Relaxed structures: Pm-3m KMgF3(100) on Fm-3m CaS(100)

5 cells of KMgF3(100) on 5 of CaS(100), with [01-2] along [01-3]; the film is strained by +1.8% and +1.8% in the plane and −0.7% along its normal. The learned potential PET-MAD placed the film on the substrate, for up to three pairs of terminations. DFT then relaxed up to 6 Å on each side of the interface, with the rest of the substrate held and the rest of the film rigid, and the same atoms of each slab alone.

The interface (35 Ca, 75 F, 25 K, 25 Mg and 35 S atoms), relaxed in r2SCAN+rVV10:
195
Lattice="4.0193 8.0386 0 -8.0386 4.0193 0 0 0 51.2" pbc="T T F"
S -2.006 2.008 6.857
Ca -4.016 4.017 6.939
Ca 0.003 4.017 6.939
S -6.026 6.027 6.857
S -2.006 6.027 6.857
S 2.013 6.027 6.857
Ca -4.016 8.036 6.939
Ca 0.003 8.036 6.939
S -2.006 10.046 6.857
Ca -4.016 12.055 6.939
S 0 -0.001 9.732
Ca -2.007 2.009 9.697
S -4.019 4.019 9.732
S 0 4.019 9.732
Ca -6.027 6.028 9.697
Ca -2.007 6.028 9.697
Ca 2.012 6.028 9.697
S -4.019 8.038 9.732
S 0 8.038 9.732
Ca -2.007 10.047 9.697
Ca 0 0 12.555
S -2.01 2.01 12.555
Ca -4.019 4.019 12.555
Ca 0 4.019 12.555
S -6.029 6.029 12.555
S -2.01 6.029 12.555
S 2.01 6.029 12.555
Ca -4.019 8.039 12.555
Ca 0 8.039 12.555
S -2.01 10.048 12.555
S 0 0 15.397
Ca -2.01 2.01 15.397
S -4.019 4.019 15.397
S 0 4.019 15.397
Ca -6.029 6.029 15.397
Ca -2.01 6.029 15.397
Ca 2.01 6.029 15.397
S -4.019 8.039 15.397
S 0 8.039 15.397
Ca -2.01 10.048 15.397
Ca 0 0 18.239
S -2.01 2.01 18.239
Ca -4.019 4.019 18.239
Ca 0 4.019 18.239
S -6.029 6.029 18.239
S -2.01 6.029 18.239
S 2.01 6.029 18.239
Ca -4.019 8.039 18.239
Ca 0 8.039 18.239
S -2.01 10.048 18.239
Ca -6.026 6.031 21.046
Ca -1.978 2.038 21.086
S -4.012 3.993 21.075
S -0.001 4.05 21.076
Ca -2.035 6.004 21.082
Ca 2.04 6.003 21.084
S -3.988 8.045 21.074
S 0.003 8.041 21.069
S 3.994 8.037 21.076
Ca -2.033 10.08 21.084
S -6.023 6.033 23.737
Ca 0.001 8.041 23.73
Ca 0 0.078 23.936
Ca -4.085 4.019 23.932
Ca 0.081 4.03 23.933
Ca -4.008 7.969 23.93
S -1.974 2.044 23.986
S -2.035 6 23.977
S 2.048 6.004 23.982
S -2.034 10.084 23.981
F 0.666 3.689 26.254
F -4.64 4.377 26.252
F -7.674 4.676 26.256
F -4.343 7.408 26.25
Mg -0.928 2.346 26.567
Mg 2.354 4.99 26.561
Mg -3.035 5.722 26.555
Mg -2.309 11.117 26.561
F -1.982 4.034 26.732
F -3.996 10.062 26.732
F 1.144 6.481 26.905
F -1.546 6.941 26.886
F 1.605 9.173 26.915
F -1.087 9.633 26.896
Mg 0.03 8.058 27.002
K -5.999 6.044 28.418
F -0.633 2.38 28.542
F -6.354 3.369 28.538
F -3.322 5.696 28.535
F -5.652 8.718 28.538
K -3.576 2.886 28.62
K -0.393 5.19 28.62
K 2.896 7.635 28.623
K -2.839 8.472 28.617
F 0.015 8.052 28.828
F -1.983 4.036 30.516
F -3.991 10.064 30.516
F -2.364 1.236 30.609
Mg -0.757 2.417 30.557
Mg -6.392 3.251 30.557
F 0.826 3.627 30.586
F -4.79 4.447 30.581
F -7.601 4.834 30.584
Mg -3.207 5.655 30.556
F 1.248 6.428 30.61
F -1.601 6.835 30.614
F -4.402 7.256 30.582
Mg -5.611 8.839 30.557
F -1.191 9.684 30.613
Mg 0.027 8.056 30.668
F -0.776 2.428 32.551
K -3.59 2.83 32.551
F -6.403 3.232 32.551
K -0.374 5.242 32.551
F -3.188 5.644 32.551
K -6.001 6.045 32.551
K 2.841 7.653 32.551
F 0.028 8.055 32.551
K -2.786 8.457 32.551
F -5.599 8.859 32.551
F -2.384 1.222 34.512
Mg -0.776 2.428 34.512
Mg -6.403 3.232 34.512
F 0.831 3.634 34.512
F -1.982 4.036 34.512
F -4.795 4.438 34.512
F -7.609 4.84 34.512
Mg -3.188 5.644 34.512
F 1.233 6.448 34.512
F -1.58 6.849 34.512
F -4.394 7.251 34.512
Mg 0.028 8.055 34.512
Mg -5.599 8.859 34.512
F -1.178 9.663 34.512
F -3.992 10.065 34.512
F -0.776 2.428 36.472
K -3.59 2.83 36.472
F -6.403 3.232 36.472
K -0.374 5.242 36.472
F -3.188 5.644 36.472
K -6.001 6.045 36.472
K 2.841 7.653 36.472
F 0.028 8.055 36.472
K -2.786 8.457 36.472
F -5.599 8.859 36.472
F -2.384 1.222 38.433
Mg -0.776 2.428 38.433
Mg -6.403 3.232 38.433
F 0.831 3.634 38.433
F -1.982 4.036 38.433
F -4.795 4.438 38.433
F -7.609 4.84 38.433
Mg -3.188 5.644 38.433
F 1.233 6.448 38.433
F -1.58 6.849 38.433
F -4.394 7.251 38.433
Mg 0.028 8.055 38.433
Mg -5.599 8.859 38.433
F -1.178 9.663 38.433
F -3.992 10.065 38.433
F -0.777 2.429 40.402
K -3.591 2.828 40.385
F -6.404 3.233 40.402
K -0.376 5.24 40.385
F -3.189 5.645 40.402
K -6.003 6.043 40.385
K 2.839 7.651 40.385
F 0.027 8.056 40.402
K -2.788 8.455 40.385
F -5.6 8.86 40.402
F -2.383 1.222 42.357
Mg -0.778 2.428 42.378
Mg -6.405 3.232 42.378
F 0.832 3.634 42.357
F -1.982 4.037 42.359
F -4.795 4.438 42.357
F -7.609 4.841 42.359
Mg -3.189 5.644 42.378
F 1.234 6.449 42.359
F -1.579 6.849 42.357
F -4.393 7.253 42.359
Mg 0.026 8.055 42.378
Mg -5.601 8.859 42.378
F -1.178 9.664 42.359
F -3.991 10.065 42.357
K -3.588 2.832 44.241
K -0.373 5.244 44.241
K -6 6.047 44.241
K 2.843 7.655 44.241
K -2.784 8.459 44.241
F -0.779 2.43 44.337
F -6.406 3.234 44.337
F -3.19 5.646 44.337
F 0.025 8.057 44.337
F -5.602 8.861 44.337

The strained slab of Pm-3m KMgF3(100) alone (75 F, 25 K and 25 Mg atoms), relaxed in r2SCAN+rVV10:
125
Lattice="4.0193 8.0386 0 -8.0386 4.0193 0 0 0 32" pbc="T T F"
F -2.383 1.228 7.131
F 0.833 3.639 7.131
F -1.982 4.039 7.128
F -4.795 4.443 7.131
F -7.609 4.843 7.128
F 1.234 6.451 7.128
F -1.579 6.854 7.131
F -4.394 7.255 7.128
F -1.178 9.666 7.128
F -3.991 10.07 7.131
Mg -0.774 2.432 7.235
Mg -6.401 3.236 7.235
Mg -3.186 5.648 7.235
Mg 0.03 8.059 7.235
Mg -5.597 8.863 7.235
K -3.587 2.835 9.098
K -0.371 5.247 9.098
K -5.998 6.051 9.098
K 2.844 7.658 9.098
K -2.783 8.462 9.098
F -0.775 2.432 9.159
F -6.402 3.236 9.159
F -3.187 5.648 9.159
F 0.029 8.059 9.159
F -5.598 8.863 9.159
F -2.382 1.226 11.116
Mg -0.773 2.432 11.123
Mg -6.401 3.236 11.123
F 0.834 3.637 11.116
F -1.981 4.038 11.115
F -4.793 4.441 11.116
F -7.607 4.842 11.115
Mg -3.185 5.647 11.123
F 1.235 6.45 11.115
F -1.578 6.853 11.116
F -4.392 7.254 11.115
Mg 0.03 8.059 11.123
Mg -5.597 8.863 11.123
F -1.177 9.666 11.115
F -3.989 10.068 11.116
F -0.773 2.432 13.086
K -3.587 2.834 13.086
F -6.4 3.236 13.086
K -0.371 5.246 13.086
F -3.185 5.647 13.086
K -5.998 6.049 13.086
K 2.844 7.657 13.086
F 0.031 8.059 13.086
K -2.783 8.461 13.086
F -5.596 8.863 13.086
F -2.381 1.226 15.047
Mg -0.773 2.432 15.047
Mg -6.4 3.236 15.047
F 0.834 3.638 15.047
F -1.979 4.04 15.047
F -4.793 4.442 15.047
F -7.606 4.843 15.047
Mg -3.185 5.647 15.047
F 1.236 6.451 15.047
F -1.577 6.853 15.047
F -4.391 7.255 15.047
Mg 0.031 8.059 15.047
Mg -5.596 8.863 15.047
F -1.175 9.667 15.047
F -3.989 10.069 15.047
F -0.773 2.432 17.007
K -3.587 2.834 17.007
F -6.4 3.236 17.007
K -0.371 5.246 17.007
F -3.185 5.647 17.007
K -5.998 6.049 17.007
K 2.844 7.657 17.007
F 0.031 8.059 17.007
K -2.783 8.461 17.007
F -5.596 8.863 17.007
F -2.381 1.226 18.968
Mg -0.773 2.432 18.968
Mg -6.4 3.236 18.968
F 0.834 3.638 18.968
F -1.979 4.04 18.968
F -4.793 4.442 18.968
F -7.606 4.843 18.968
Mg -3.185 5.647 18.968
F 1.236 6.451 18.968
F -1.577 6.853 18.968
F -4.391 7.255 18.968
Mg 0.031 8.059 18.968
Mg -5.596 8.863 18.968
F -1.175 9.667 18.968
F -3.989 10.069 18.968
F -0.774 2.433 20.936
K -3.588 2.832 20.92
F -6.401 3.237 20.936
K -0.373 5.243 20.92
F -3.186 5.649 20.936
K -6 6.047 20.92
K 2.842 7.655 20.92
F 0.03 8.06 20.936
K -2.785 8.459 20.92
F -5.597 8.864 20.936
F -2.38 1.226 22.892
Mg -0.775 2.432 22.912
Mg -6.402 3.236 22.912
F 0.835 3.638 22.892
F -1.979 4.041 22.894
F -4.792 4.442 22.892
F -7.606 4.845 22.894
Mg -3.187 5.648 22.912
F 1.237 6.453 22.894
F -1.576 6.853 22.892
F -4.39 7.256 22.894
Mg 0.029 8.059 22.912
Mg -5.598 8.863 22.912
F -1.175 9.668 22.894
F -3.988 10.069 22.892
K -3.585 2.836 24.776
K -0.37 5.247 24.776
K -5.997 6.051 24.776
K 2.846 7.659 24.776
K -2.781 8.463 24.776
F -0.776 2.434 24.872
F -6.403 3.238 24.872
F -3.187 5.65 24.872
F 0.028 8.061 24.872
F -5.599 8.865 24.872

The interface (35 Ca, 75 F, 25 K, 25 Mg and 35 S atoms), relaxed in r2SCAN+rVV10:
195
Lattice="4.0193 8.0386 0 -8.0386 4.0193 0 0 0 51.2" pbc="T T F"
S -2.006 2.008 6.764
Ca -4.016 4.017 6.846
Ca 0.003 4.017 6.846
S -6.026 6.027 6.764
S -2.006 6.027 6.764
S 2.013 6.027 6.764
Ca -4.016 8.036 6.846
Ca 0.003 8.036 6.846
S -2.006 10.046 6.764
Ca -4.016 12.055 6.846
S 0 -0.001 9.639
Ca -2.007 2.009 9.604
S -4.019 4.019 9.639
S 0 4.019 9.639
Ca -6.027 6.028 9.604
Ca -2.007 6.028 9.604
Ca 2.012 6.028 9.604
S -4.019 8.038 9.639
S 0 8.038 9.639
Ca -2.007 10.047 9.604
Ca 0 0 12.462
S -2.01 2.01 12.462
Ca -4.019 4.019 12.462
Ca 0 4.019 12.462
S -6.029 6.029 12.462
S -2.01 6.029 12.462
S 2.01 6.029 12.462
Ca -4.019 8.039 12.462
Ca 0 8.039 12.462
S -2.01 10.048 12.462
S 0 0 15.304
Ca -2.01 2.01 15.304
S -4.019 4.019 15.304
S 0 4.019 15.304
Ca -6.029 6.029 15.304
Ca -2.01 6.029 15.304
Ca 2.01 6.029 15.304
S -4.019 8.039 15.304
S 0 8.039 15.304
Ca -2.01 10.048 15.304
Ca 0 0 18.146
S -2.01 2.01 18.146
Ca -4.019 4.019 18.146
Ca 0 4.019 18.146
S -6.029 6.029 18.146
S -2.01 6.029 18.146
S 2.01 6.029 18.146
Ca -4.019 8.039 18.146
Ca 0 8.039 18.146
S -2.01 10.048 18.146
S -4.016 4.013 20.935
S -0.004 4.03 20.927
S 0.007 0.017 21.014
Ca -2 1.984 20.956
Ca -6.025 6.032 20.99
Ca 2.053 6.035 21.012
Ca -2.025 6.063 20.962
S -4.027 8.029 21.015
S 0.001 8.039 20.97
Ca -2.052 10.043 21.016
Ca -3.988 3.997 23.627
Ca -0.033 4.045 23.606
Ca 0.006 8.034 23.723
S -2.021 2.018 23.79
S -1.998 6.033 23.8
Ca 0.026 0.078 23.941
S -6.028 6.034 23.858
S 2.021 6.005 23.858
S -2.026 10.075 23.853
Ca -4.053 7.984 23.981
F 0.246 0.686 26.584
F -4.318 7.546 26.557
K 0.773 3.836 26.829
F -2.073 4.117 26.769
K -4.893 4.453 26.835
F 1.002 6.687 26.82
F -1.107 9.675 26.849
K -2.472 1.355 26.886
K -1.636 6.924 26.884
K -4.039 10.151 26.866
F -6.073 6.151 28.518
Mg 0.35 0.897 28.622
Mg -4.455 7.371 28.62
F -0.811 2.518 28.672
F -6.461 3.342 28.697
Mg -2.056 4.134 28.699
F 2.356 4.934 28.657
F -3.291 5.756 28.676
Mg 1.143 6.572 28.731
Mg -1.23 9.748 28.75
F -3.654 2.944 28.8
F -0.45 5.328 28.767
F 2.779 7.743 28.754
F -2.87 8.566 28.753
F -0.047 8.156 28.901
F 0.395 0.948 30.639
F -4.508 7.333 30.637
K -2.436 1.329 30.695
K 0.765 3.727 30.672
F -2.047 4.141 30.674
K -4.874 4.549 30.677
F 1.197 6.506 30.69
K -1.668 6.943 30.695
F -1.288 9.796 30.7
K -4.065 10.166 30.683
Mg 0.358 0.922 32.637
F -0.848 2.529 32.637
F -3.661 2.931 32.637
F -6.475 3.333 32.637
Mg -2.054 4.137 32.637
F 2.368 4.941 32.637
F -0.446 5.343 32.637
F -3.26 5.745 32.637
F -6.073 6.147 32.637
Mg 1.162 6.549 32.637
Mg -4.465 7.353 32.637
F 2.769 7.755 32.637
F -0.044 8.156 32.637
F -2.858 8.558 32.637
Mg -1.25 9.764 32.637
F 0.358 0.922 34.598
K -2.456 1.324 34.598
K 0.76 3.735 34.598
F -2.054 4.137 34.598
K -4.867 4.539 34.598
F 1.162 6.549 34.598
K -1.652 6.951 34.598
F -4.465 7.353 34.598
F -1.25 9.764 34.598
K -4.063 10.166 34.598
Mg 0.358 0.922 36.559
F -0.848 2.529 36.559
F -3.661 2.931 36.559
F -6.475 3.333 36.559
Mg -2.054 4.137 36.559
F 2.368 4.941 36.559
F -0.446 5.343 36.559
F -3.26 5.745 36.559
F -6.073 6.147 36.559
Mg 1.162 6.549 36.559
Mg -4.465 7.353 36.559
F 2.769 7.755 36.559
F -0.044 8.156 36.559
F -2.858 8.558 36.559
Mg -1.25 9.764 36.559
F 0.358 0.922 38.519
K -2.456 1.324 38.519
K 0.76 3.735 38.519
F -2.054 4.137 38.519
K -4.867 4.539 38.519
F 1.162 6.549 38.519
K -1.652 6.951 38.519
F -4.465 7.353 38.519
F -1.25 9.764 38.519
K -4.063 10.166 38.519
Mg 0.358 0.923 40.481
F -0.851 2.527 40.49
F -3.664 2.931 40.49
F -6.478 3.331 40.49
Mg -2.053 4.138 40.481
F 2.364 4.939 40.49
F -0.449 5.343 40.49
F -3.263 5.743 40.49
F -6.075 6.146 40.49
Mg 1.162 6.55 40.481
Mg -4.465 7.354 40.481
F 2.767 7.754 40.49
F -0.047 8.154 40.49
F -2.86 8.558 40.49
Mg -1.249 9.765 40.481
F 0.357 0.922 42.446
F -2.054 4.137 42.446
F 1.161 6.549 42.446
F -4.466 7.352 42.446
F -1.25 9.764 42.446
K -2.458 1.324 42.506
K 0.758 3.736 42.506
K -4.869 4.54 42.506
K -1.654 6.951 42.506
K -4.066 10.167 42.506
Mg 0.355 0.922 44.371
Mg -2.056 4.137 44.371
Mg 1.159 6.549 44.371
Mg -4.468 7.353 44.371
Mg -1.252 9.764 44.371
F -0.851 2.53 44.478
F -3.666 2.93 44.473
F -6.478 3.333 44.478
F 2.364 4.941 44.478
F -0.451 5.342 44.473
F -3.263 5.745 44.478
F -6.078 6.146 44.473
F 2.765 7.754 44.473
F -0.048 8.156 44.478
F -2.862 8.557 44.473

The strained slab of Pm-3m KMgF3(100) alone (75 F, 25 K and 25 Mg atoms), relaxed in r2SCAN+rVV10:
125
Lattice="4.0193 8.0386 0 -8.0386 4.0193 0 0 0 32" pbc="T T F"
F 0.357 0.928 7.129
F -2.055 4.143 7.13
F 1.16 6.554 7.13
F -4.467 7.359 7.13
F -1.251 9.77 7.13
K -2.454 1.329 7.226
K 0.761 3.743 7.225
K -4.866 4.544 7.225
K -1.649 6.957 7.226
K -4.061 10.171 7.226
Mg 0.357 0.927 9.083
F -0.849 2.535 9.11
F -3.662 2.937 9.11
F -6.476 3.338 9.11
Mg -2.054 4.143 9.083
F 2.367 4.947 9.111
F -0.447 5.349 9.111
F -3.261 5.75 9.11
F -6.074 6.152 9.111
Mg 1.161 6.554 9.083
Mg -4.466 7.358 9.083
F 2.769 7.76 9.11
F -0.045 8.162 9.109
F -2.858 8.563 9.11
Mg -1.25 9.77 9.083
F 0.357 0.927 11.063
K -2.454 1.33 11.079
K 0.761 3.741 11.078
F -2.054 4.143 11.064
K -4.867 4.546 11.078
F 1.161 6.555 11.063
K -1.651 6.957 11.079
F -4.466 7.358 11.063
F -1.25 9.769 11.063
K -4.063 10.172 11.078
Mg 0.358 0.927 13.031
F -0.848 2.535 13.031
F -3.662 2.937 13.031
F -6.475 3.339 13.031
Mg -2.054 4.143 13.031
F 2.367 4.947 13.031
F -0.446 5.349 13.031
F -3.26 5.75 13.031
F -6.073 6.152 13.031
Mg 1.162 6.554 13.031
Mg -4.465 7.358 13.031
F 2.769 7.76 13.031
F -0.044 8.162 13.031
F -2.858 8.564 13.031
Mg -1.25 9.77 13.031
F 0.358 0.927 14.992
K -2.456 1.329 14.992
K 0.76 3.741 14.992
F -2.054 4.143 14.992
K -4.867 4.545 14.992
F 1.162 6.554 14.992
K -1.652 6.956 14.992
F -4.465 7.358 14.992
F -1.25 9.77 14.992
K -4.063 10.172 14.992
Mg 0.358 0.927 16.953
F -0.848 2.535 16.953
F -3.662 2.937 16.953
F -6.475 3.339 16.953
Mg -2.054 4.143 16.953
F 2.367 4.947 16.953
F -0.446 5.349 16.953
F -3.26 5.75 16.953
F -6.073 6.152 16.953
Mg 1.162 6.554 16.953
Mg -4.465 7.358 16.953
F 2.769 7.76 16.953
F -0.044 8.162 16.953
F -2.858 8.564 16.953
Mg -1.25 9.77 16.953
F 0.358 0.927 18.913
K -2.456 1.329 18.913
K 0.76 3.741 18.913
F -2.054 4.143 18.913
K -4.867 4.545 18.913
F 1.162 6.554 18.913
K -1.652 6.956 18.913
F -4.465 7.358 18.913
F -1.25 9.77 18.913
K -4.063 10.172 18.913
Mg 0.358 0.928 20.875
F -0.851 2.533 20.884
F -3.664 2.937 20.884
F -6.478 3.337 20.884
Mg -2.053 4.144 20.875
F 2.364 4.944 20.884
F -0.449 5.348 20.884
F -3.263 5.748 20.884
F -6.076 6.152 20.884
Mg 1.162 6.555 20.875
Mg -4.465 7.359 20.875
F 2.767 7.76 20.884
F -0.047 8.16 20.884
F -2.86 8.564 20.884
Mg -1.249 9.771 20.875
F 0.357 0.927 22.84
F -2.054 4.143 22.84
F 1.161 6.554 22.84
F -4.466 7.358 22.84
F -1.251 9.77 22.84
K -2.458 1.33 22.901
K 0.758 3.741 22.901
K -4.869 4.545 22.901
K -1.654 6.957 22.901
K -4.066 10.172 22.901
Mg 0.355 0.928 24.765
Mg -2.056 4.143 24.765
Mg 1.159 6.555 24.765
Mg -4.468 7.358 24.765
Mg -1.252 9.77 24.765
F -0.852 2.535 24.872
F -3.666 2.936 24.867
F -6.479 3.339 24.872
F 2.364 4.947 24.872
F -0.451 5.348 24.867
F -3.263 5.751 24.872
F -6.078 6.151 24.867
F 2.765 7.759 24.867
F -0.048 8.162 24.872
F -2.862 8.563 24.867
